Relaxed structures: Ag2Ga2STe3

In Ag2Ga2STe3, a fraction x of the Ga atoms was replaced by Al. Every composition used one cell of 8 atoms with 2 of these sites, and the atoms and the lattice relaxed.

Ag2Ga2STe3 (C2), relaxed in PBEsol (VASP):
{"group": "C2", "cell": {"a": 13.03, "b": 6.172, "c": 6.058, "beta": 116.21}, "sites": [["Ag", "4c", 0.1122, 0.9991, 0.8351], ["Ga", "4c", 0.1198, 0.4615, 0.3859], ["S", "2b", 0, 0.2592, 0.5], ["Te", "2a", 0, 0.7063, 0], ["Te", "4c", 0.249, 0.2201, 0.2565]]}

Ag2Ga2STe3 (C2), relaxed in OFR2 (VASP):
{"group": "C2", "cell": {"a": 12.969, "b": 6.208, "c": 6.074, "beta": 116.4}, "sites": [["Ag", "4c", 0.1122, 0.9976, 0.8339], ["Ga", "4c", 0.1199, 0.4629, 0.385], ["S", "2b", 0, 0.264, 0.5], ["Te", "2a", 0, 0.7037, 0], ["Te", "4c", 0.2484, 0.2191, 0.259]]}

Ag2AlGaSTe3 (P1), relaxed in PBEsol (VASP):
8
Lattice="6.5135 -3.0896 0.0357 6.5073 3.0766 0.0326 -2.7173 0 5.4281" pbc="T T T"
Te 6.535 1.26 0.037
Ag 11.13 -0.026 0.943
Te 2.535 1.366 1.42
Al 6.985 -0.265 2.14
S 5.149 -1.482 2.749
Ga 3.269 -0.232 3.362
Te 7.754 1.338 4.076
Ag -0.786 0.006 4.543

Ag2AlGaSTe3 (P1), relaxed in r2SCAN (VASP):
8
Lattice="6.5095 -3.1445 -0.0052 6.5043 3.1333 -0.0078 -2.7501 0 5.4979" pbc="T T T"
Te 6.528 1.244 0
Ag 11.112 -0.029 0.887
Te 2.502 1.387 1.447
Al 6.968 -0.261 2.114
S 5.136 -1.459 2.742
Ga 3.249 -0.229 3.377
Te 7.746 1.36 4.034
Ag -0.813 -0.004 4.59

Ag2AlGaSTe3 (P1), relaxed in OFR2 (VASP):
8
Lattice="6.4826 -3.1092 0.0137 6.4763 3.0958 0.0112 -2.7225 0.0006 5.4426" pbc="T T T"
Te 6.501 1.253 0.014
Ag 11.068 -0.034 0.916
Te 2.505 1.365 1.426
Al 6.952 -0.257 2.112
S 5.117 -1.461 2.734
Ga 3.239 -0.227 3.361
Te 7.719 1.342 4.042
Ag -0.796 -0.003 4.542

Ag2Al2STe3 (C2), relaxed in OFR2 (VASP):
{"group": "C2", "cell": {"a": 12.946, "b": 6.203, "c": 6.095, "beta": 116.49}, "sites": [["Ag", "4c", 0.1134, 0.9986, 0.8373], ["Al", "4c", 0.118, 0.4611, 0.3848], ["S", "2b", 0, 0.2669, 0.5], ["Te", "2a", 0, 0.702, 0], ["Te", "4c", 0.2488, 0.2194, 0.2632]]}
